Relaxed crystal structures

Ca2CdIrO6 (R-3), relaxed in r2SCAN:
{"group": "R-3", "cell": {"a": 5.751, "c": 13.497}, "sites": [["Ca", "6c", 0, 0, 0.2684], ["Cd", "3a", 0, 0, 0], ["Ir", "3b", 0, 0, 0.5], ["O", "18f", 0.0414, 0.2908, 0.5832]]}

Ba2AgIrO6 (I4/m), relaxed in r2SCAN:
{"group": "I4/m", "cell": {"a": 5.683, "c": 8.949}, "sites": [["Ba", "4d", 0, 0.5, 0.25], ["Ag", "2b", 0, 0, 0.5], ["Ir", "2a", 0, 0, 0], ["O", "4e", 0, 0, 0.2158], ["O", "8h", 0.2857, 0.1838, 0]]}

K2TiIrO6 (Fm-3m), relaxed in r2SCAN:
{"group": "Fm-3m", "cell": {"a": 7.778}, "sites": [["K", "8c", 0.25, 0.25, 0.25], ["Ti", "4a", 0, 0, 0], ["Ir", "4b", 0.5, 0.5, 0.5], ["O", "24e", 0.2524, 0, 0]]}

Ba2PdIrO6 (Fm-3m), relaxed in r2SCAN:
{"group": "Fm-3m", "cell": {"a": 8.217}, "sites": [["Ba", "8c", 0.25, 0.25, 0.25], ["Pd", "4b", 0.5, 0.5, 0.5], ["Ir", "4a", 0, 0, 0], ["O", "24e", 0.2361, 0, 0]]}

Ba2AuIrO6 (I4/m), relaxed in r2SCAN:
{"group": "I4/m", "cell": {"a": 5.51, "c": 9.519}, "sites": [["Ba", "4d", 0, 0.5, 0.25], ["Au", "2b", 0, 0, 0.5], ["Ir", "2a", 0, 0, 0], ["O", "4e", 0, 0, 0.201], ["O", "8h", 0.3164, 0.1776, 0]]}

Ca2CuIrO6 (P-1), relaxed in r2SCAN:
{"group": "P-1", "cell": {"a": 5.592, "b": 5.616, "c": 5.211, "alpha": 63.28, "beta": 63.16, "gamma": 55.95}, "sites": [["Ca", "2i", 0.2342, 0.2224, 0.2663], ["Cu", "1h", 0.5, 0.5, 0.5], ["Ir", "1a", 0, 0, 0], ["O", "2i", -0.1972, 0.1843, 0.32], ["O", "2i", 0.36, -0.2323, 0.1376], ["O", "2i", 0.1493, 0.2901, -0.2598]]}

Ca2FeIrO6 (C2/m), relaxed in r2SCAN:
{"group": "C2/m", "cell": {"a": 9.375, "b": 5.43, "c": 5.487, "beta": 125.45}, "sites": [["Ca", "4i", 0.249, 0, 0.7343], ["Fe", "2a", 0, 0, 0], ["Ir", "2d", 0, 0.5, 0.5], ["O", "4i", 0.2534, 0, 0.1594], ["O", "8j", 0.052, 0.2505, 0.3034]]}
